Relaxed structures: Fm-3m NbC(100) on Fm-3m YP(100)

8 cells of NbC(100) on 5 of YP(100), with [010] along [01-3]; the film is strained by +0.2% and +0.2% in the plane and +0.2% along its normal. The learned potential PET-MAD placed the film on the substrate, for up to three pairs of terminations. DFT then relaxed up to 6 Å on each side of the interface, with the rest of the substrate held and the rest of the film rigid, and the same atoms of each slab alone.

The interface (48 C, 48 Nb, 25 P and 25 Y atoms), relaxed in r2SCAN+rVV10:
146
Lattice="4.009 8.018 0 -8.018 4.009 0 0 0 38.4" pbc="T T F"
P -2.004 2.008 6.556
P -6.013 6.017 6.556
P -2.004 6.017 6.556
P 2.005 6.017 6.556
P -2.004 10.026 6.556
Y -0.001 0.004 6.674
Y -4.01 4.013 6.674
Y -0.001 4.013 6.674
Y -4.01 8.022 6.674
Y -0.001 8.022 6.674
P -0.003 0.002 9.428
Y -2.005 2.006 9.402
P -4.012 4.011 9.428
P -0.003 4.011 9.428
Y -6.014 6.015 9.402
Y -2.005 6.015 9.402
Y 2.004 6.015 9.402
P -4.012 8.02 9.428
P -0.003 8.02 9.428
Y -2.005 10.024 9.402
Y 0 0 12.247
P -2.005 2.005 12.247
Y -4.009 4.009 12.247
Y 0 4.009 12.247
P -6.013 6.014 12.247
P -2.004 6.014 12.247
P 2.004 6.013 12.247
Y -4.009 8.018 12.247
Y 0 8.018 12.247
P -2.004 10.023 12.247
Y -1.984 1.996 15.077
P -8.01 4.004 15.086
P -4.009 4.01 15.07
P -0.008 4.014 15.086
Y -6.034 6.024 15.077
Y -2.009 5.991 15.07
Y 2.004 6.014 15.078
P -4.005 8.034 15.085
P -0.005 8.004 15.084
Y -2.001 10.046 15.07
Y -4.008 4.012 17.839
Y 0.051 7.955 17.811
Y -4.066 8.085 17.816
P -1.987 1.911 17.896
Y -0.103 3.947 17.942
Y -7.913 4.072 17.941
P -2.091 5.977 17.949
P -6.028 6.108 17.894
P -1.919 10.066 17.947
P 2.001 6.014 18.023
C -0.448 3.551 20.518
C -7.538 4.459 20.52
Nb -1.593 1.578 20.63
C -3.533 2.535 20.626
C -4.454 5.473 20.624
Nb -6.395 6.43 20.623
C -1.444 6.559 20.732
C 1.468 7.57 20.657
C -5.439 8.459 20.653
C -2.528 9.468 20.734
Nb -5.535 3.37 20.756
Nb -2.45 4.638 20.756
Nb 0.57 5.559 20.776
Nb -4.541 10.47 20.781
Nb -3.435 7.51 20.912
Nb -0.536 8.516 20.917
Nb -0.463 3.51 22.84
Nb -7.519 4.503 22.841
C -1.492 1.516 22.856
Nb -3.46 2.59 22.913
C -5.514 3.502 22.893
C -2.47 4.508 22.893
Nb -4.525 5.42 22.911
C 0.536 5.505 22.892
C -6.492 6.493 22.854
C -3.485 7.512 22.946
Nb 1.573 7.501 22.92
Nb -5.548 8.523 22.917
C -0.489 8.515 22.948
C -4.509 10.521 22.892
Nb -1.43 6.416 22.983
Nb -2.542 9.61 22.984
Nb -1.497 1.501 25.095
Nb -5.488 3.503 25.098
C -0.479 3.497 25.138
C -7.505 4.512 25.139
Nb -2.495 4.506 25.097
Nb 0.523 5.514 25.098
Nb -6.486 6.508 25.096
Nb -3.483 7.505 25.133
Nb -0.491 8.521 25.134
Nb -4.497 10.513 25.097
C -3.489 2.501 25.157
C -4.494 5.509 25.156
C -1.482 6.516 25.181
C 1.518 7.522 25.157
C -5.491 8.505 25.156
C -2.492 9.511 25.182
C -1.486 1.499 27.4
Nb -3.49 2.501 27.4
C -5.495 3.504 27.4
Nb -0.484 3.504 27.4
Nb -7.499 4.506 27.4
C -2.488 4.506 27.4
Nb -4.493 5.508 27.4
C 0.519 5.508 27.4
C -6.497 6.51 27.4
Nb -1.486 6.51 27.4
C -3.49 7.513 27.4
Nb 1.521 7.513 27.4
Nb -5.495 8.515 27.4
C -0.483 8.515 27.4
Nb -2.488 9.517 27.4
C -4.493 10.519 27.4
Nb -1.484 1.5 29.596
Nb -5.493 3.505 29.596
Nb -2.487 4.507 29.596
Nb 0.52 5.509 29.596
Nb -6.496 6.511 29.596
Nb -3.489 7.514 29.596
Nb -0.482 8.516 29.596
Nb -4.491 10.52 29.596
C -3.489 2.501 29.65
C -0.482 3.504 29.65
C -7.498 4.506 29.65
C -4.491 5.508 29.65
C -1.484 6.51 29.65
C 1.523 7.513 29.65
C -5.493 8.515 29.65
C -2.486 9.517 29.65
Nb -3.487 2.505 31.714
Nb -0.48 3.508 31.714
Nb -7.496 4.51 31.714
Nb -4.489 5.512 31.714
Nb -1.483 6.514 31.714
Nb 1.524 7.517 31.714
Nb -5.492 8.519 31.714
Nb -2.485 9.521 31.714
C -1.482 1.5 31.93
C -5.491 3.504 31.93
C -2.484 4.507 31.93
C 0.523 5.509 31.93
C -6.493 6.511 31.93
C -3.486 7.513 31.93
C -0.48 8.516 31.93
C -4.489 10.52 31.93

The strained slab of Fm-3m NbC(100) alone (48 C and 48 Nb atoms), relaxed in r2SCAN+rVV10:
96
Lattice="4.009 8.018 0 -8.018 4.009 0 0 0 25.6" pbc="T T F"
C -3.48 2.505 7.157
C -0.473 3.507 7.157
C -7.489 4.509 7.157
C -4.482 5.511 7.157
C -1.475 6.514 7.157
C 1.532 7.516 7.157
C -5.484 8.518 7.157
C -2.477 9.521 7.157
Nb -1.475 1.503 7.335
Nb -5.484 3.508 7.336
Nb -2.478 4.51 7.336
Nb 0.529 5.513 7.336
Nb -6.487 6.515 7.335
Nb -3.48 7.517 7.335
Nb -0.473 8.519 7.335
Nb -4.482 10.524 7.336
C -1.475 1.503 9.409
C -5.484 3.508 9.41
C -2.477 4.51 9.409
C 0.529 5.512 9.409
C -6.486 6.514 9.409
C -3.48 7.517 9.409
C -0.473 8.519 9.409
C -4.482 10.523 9.41
Nb -3.479 2.504 9.468
Nb -0.473 3.506 9.468
Nb -7.49 4.511 9.468
Nb -4.482 5.514 9.468
Nb -1.477 6.515 9.468
Nb 1.532 7.519 9.468
Nb -5.482 8.517 9.468
Nb -2.478 9.52 9.468
Nb -1.477 1.503 11.638
Nb -5.486 3.507 11.637
Nb -2.475 4.511 11.638
Nb 0.528 5.512 11.638
Nb -6.484 6.515 11.637
Nb -3.481 7.516 11.638
Nb -0.471 8.52 11.638
Nb -4.481 10.524 11.638
C -3.48 2.504 11.693
C -0.473 3.509 11.693
C -7.488 4.508 11.692
C -4.482 5.513 11.692
C -1.475 6.513 11.693
C 1.531 7.517 11.693
C -5.484 8.518 11.692
C -2.478 9.522 11.692
C -1.475 1.503 13.928
Nb -3.48 2.505 13.928
C -5.484 3.507 13.928
Nb -0.473 3.507 13.928
Nb -7.489 4.51 13.928
C -2.477 4.51 13.928
Nb -4.482 5.512 13.928
C 0.529 5.512 13.928
C -6.486 6.514 13.928
Nb -1.475 6.514 13.928
C -3.48 7.516 13.928
Nb 1.532 7.516 13.928
Nb -5.484 8.519 13.928
C -0.473 8.519 13.928
Nb -2.477 9.521 13.928
C -4.482 10.523 13.928
Nb -1.474 1.504 16.124
Nb -5.483 3.508 16.124
Nb -2.476 4.511 16.124
Nb 0.531 5.513 16.124
Nb -6.485 6.515 16.124
Nb -3.478 7.517 16.124
Nb -0.472 8.52 16.124
Nb -4.481 10.524 16.124
C -3.478 2.505 16.178
C -0.471 3.507 16.178
C -7.487 4.51 16.178
C -4.48 5.512 16.178
C -1.473 6.514 16.178
C 1.533 7.516 16.178
C -5.482 8.519 16.178
C -2.476 9.521 16.178
Nb -3.477 2.509 18.242
Nb -0.47 3.511 18.242
Nb -7.485 4.514 18.242
Nb -4.479 5.516 18.242
Nb -1.472 6.518 18.242
Nb 1.535 7.52 18.242
Nb -5.481 8.523 18.242
Nb -2.474 9.525 18.242
C -1.471 1.504 18.459
C -5.48 3.508 18.459
C -2.474 4.511 18.459
C 0.533 5.513 18.459
C -6.482 6.515 18.459
C -3.476 7.517 18.459
C -0.469 8.52 18.459
C -4.478 10.524 18.459
